Relaxed structures: C2/m Y2Si2O7(110) on C2/m In2Ge2O7(110)

1 cell of Y2Si2O7(110) on 1 of In2Ge2O7(110), with [001] along [001]; the film is strained by +4.7% and −2.2% in the plane and −1.0% along its normal. The learned potential PET-MAD placed the film on the substrate, for up to three pairs of terminations. DFT then relaxed up to 6 Å on each side of the interface, with the rest of the substrate held and the rest of the film rigid, and the same atoms of each slab alone.

The interface (8 Ge, 8 In, 56 O, 8 Si and 8 Y atoms), relaxed in r2SCAN+rVV10:
88
Lattice="4.9385 0 0 -0.714 5.485 0 0 0 56" pbc="T T F"
O -0.174 2.613 7.297
O 2.97 0.142 7.556
In 1.258 3.894 8.078
Ge 3.795 1.515 8.277
O 2.626 2.593 9.102
O -0.031 0.961 9.512
O 0.613 4.074 10.049
Ge -0.31 5.358 10.8
In 2.067 2.867 11.172
O 3.224 4.682 11.6
O 1.342 0.969 11.8
O 3.503 2.071 12.684
O 0.866 3.906 12.669
In 2.797 0.142 13.21
Ge 4.475 3.225 13.586
O 3.503 4.422 14.429
O 0.327 2.309 14.819
O 2.09 0.197 15.21
Ge 1.118 1.394 16.053
In 2.796 4.477 16.428
O 4.726 0.713 16.97
O 2.09 2.547 16.955
O 2.294 0.009 17.919
O 4.217 3.659 17.934
In 3.51 1.73 18.46
Ge 0.25 4.813 18.836
O -0.007 0.525 19.679
O 1.041 3.897 20.07
O 2.804 1.784 20.46
Ge 1.832 2.982 21.303
In 4.224 0.58 21.679
O 0.502 2.301 22.22
O 2.804 4.135 22.205
O 2.985 1.633 23.123
O -0.011 5.237 23.187
In 4.224 3.305 23.708
Ge 1.694 0.904 24.058
O 0.727 2.059 24.951
O 1.963 5.441 25.124
O 3.541 3.319 25.732
Ge 2.543 4.555 26.477
In 0.003 2.154 26.945
O 1.158 3.944 27.334
O 4.219 0.204 27.425
O 1.483 1.419 28.495
O 3.66 3.066 28.514
Y 0.01 4.878 28.99
Si 2.454 2.392 29.38
O 1.513 3.501 30.135
O 3.203 1.475 30.52
O 4.139 4.965 31.072
Si 3.891 0.622 31.742
Y 0.7 3.639 32.206
O 2.647 0.011 32.595
O -0.096 1.609 32.638
O 2.175 2.902 33.844
O -0.567 4.518 33.873
Y 1.394 0.865 34.278
Si 3.14 3.887 34.731
O 2.184 5.017 35.438
O 3.877 3.017 35.905
O 0.633 1.017 36.374
Si 4.614 2.147 37.08
Y 1.423 5.169 37.534
O 3.383 1.517 37.938
O 0.641 3.132 37.966
O 0.884 0.562 39.201
O 2.912 4.431 39.173
Y 2.131 2.394 39.606
Si 3.877 5.416 40.059
O 3.635 1.061 40.766
O -0.324 4.546 41.234
O 1.37 2.546 41.702
Si 0.413 3.676 42.409
Y 2.873 1.213 42.862
O 4.12 3.046 43.267
O 1.378 4.661 43.295
O 4.372 0.482 44.41
O 1.664 2.041 44.617
Y 2.887 3.937 44.922
Si 0.391 1.377 45.391
O 4.414 2.549 46.093
O 0.934 0.322 46.519
O 2.352 4.302 47.059
Si 1.192 5.282 47.765
Y 3.692 2.923 48.09
O 2.613 1.082 48.44
O 0.316 4.288 48.695

The slab of C2/m In2Ge2O7(110) alone (8 Ge, 8 In and 28 O atoms), relaxed in r2SCAN+rVV10:
44
Lattice="4.9385 0 0 -0.714 5.485 0 0 0 33.6" pbc="T T F"
O -0.174 2.613 6.649
O 2.97 0.142 6.908
In 1.258 3.894 7.43
Ge 3.795 1.515 7.629
O 2.626 2.593 8.454
O -0.031 0.961 8.865
O 0.613 4.074 9.402
Ge -0.31 5.358 10.153
In 2.067 2.867 10.525
O 3.224 4.682 10.952
O 1.342 0.969 11.152
O 3.503 2.071 12.037
O 0.866 3.906 12.021
In 2.797 0.142 12.563
Ge 4.475 3.225 12.939
O 3.503 4.422 13.782
O 0.327 2.309 14.172
O 2.09 0.197 14.562
Ge 1.118 1.394 15.405
In 2.796 4.477 15.781
O 4.726 0.713 16.323
O 2.09 2.547 16.307
O 2.294 0.009 17.271
O 4.217 3.659 17.287
In 3.51 1.73 17.813
Ge 0.25 4.813 18.189
O -0.007 0.525 19.032
O 1.041 3.897 19.422
O 2.804 1.784 19.812
Ge 1.832 2.982 20.655
In 4.224 0.58 21.031
O 0.502 2.301 21.573
O 2.804 4.135 21.558
O 0.031 5.239 22.434
O 3.087 1.527 22.64
In 4.25 3.343 23.067
Ge 1.683 0.847 23.437
O 0.759 2.126 24.198
O 1.397 5.223 24.709
O 3.687 3.617 25.132
Ge 2.512 4.693 25.953
In 0.113 2.321 26.164
O 4.047 0.588 26.661
O 1.544 3.596 26.938

The strained slab of C2/m Y2Si2O7(110) alone (28 O, 8 Si and 8 Y atoms), relaxed in r2SCAN+rVV10:
44
Lattice="4.9385 0 0 -0.714 5.485 0 0 0 33.6" pbc="T T F"
O 3.241 3.283 6.693
O 1.676 1.002 6.952
Y -0.131 4.651 7.268
Si 2.367 2.294 7.623
O 1.193 3.265 8.311
O 3.331 1.788 8.881
O 4.082 5.029 9.267
Si 3.881 0.709 9.984
Y 0.666 3.628 10.447
O 2.61 0.036 10.751
O -0.097 1.598 10.967
O 2.178 2.903 12.074
O -0.563 4.519 12.102
Y 1.398 0.866 12.507
Si 3.144 3.888 12.96
O 2.188 5.018 13.667
O 3.881 3.017 14.134
O 0.636 1.018 14.603
Si 4.618 2.148 15.309
Y 1.426 5.17 15.763
O 3.387 1.517 16.168
O 0.645 3.133 16.196
O 0.888 0.563 17.43
O 2.915 4.432 17.402
Y 2.135 2.395 17.835
Si 3.881 5.417 18.289
O 3.638 1.062 18.995
O -0.321 4.546 19.463
O 1.373 2.547 19.931
Si 0.416 3.677 20.638
Y 2.877 1.214 21.091
O 4.124 3.046 21.496
O 1.382 4.662 21.524
O 4.375 0.483 22.639
O 1.667 2.042 22.846
Y 2.89 3.938 23.151
Si 0.395 1.377 23.62
O 4.417 2.55 24.323
O 0.938 0.323 24.748
O 2.355 4.303 25.288
Si 1.196 5.283 25.994
Y 3.696 2.924 26.32
O 2.616 1.083 26.669
O 0.32 4.289 26.924
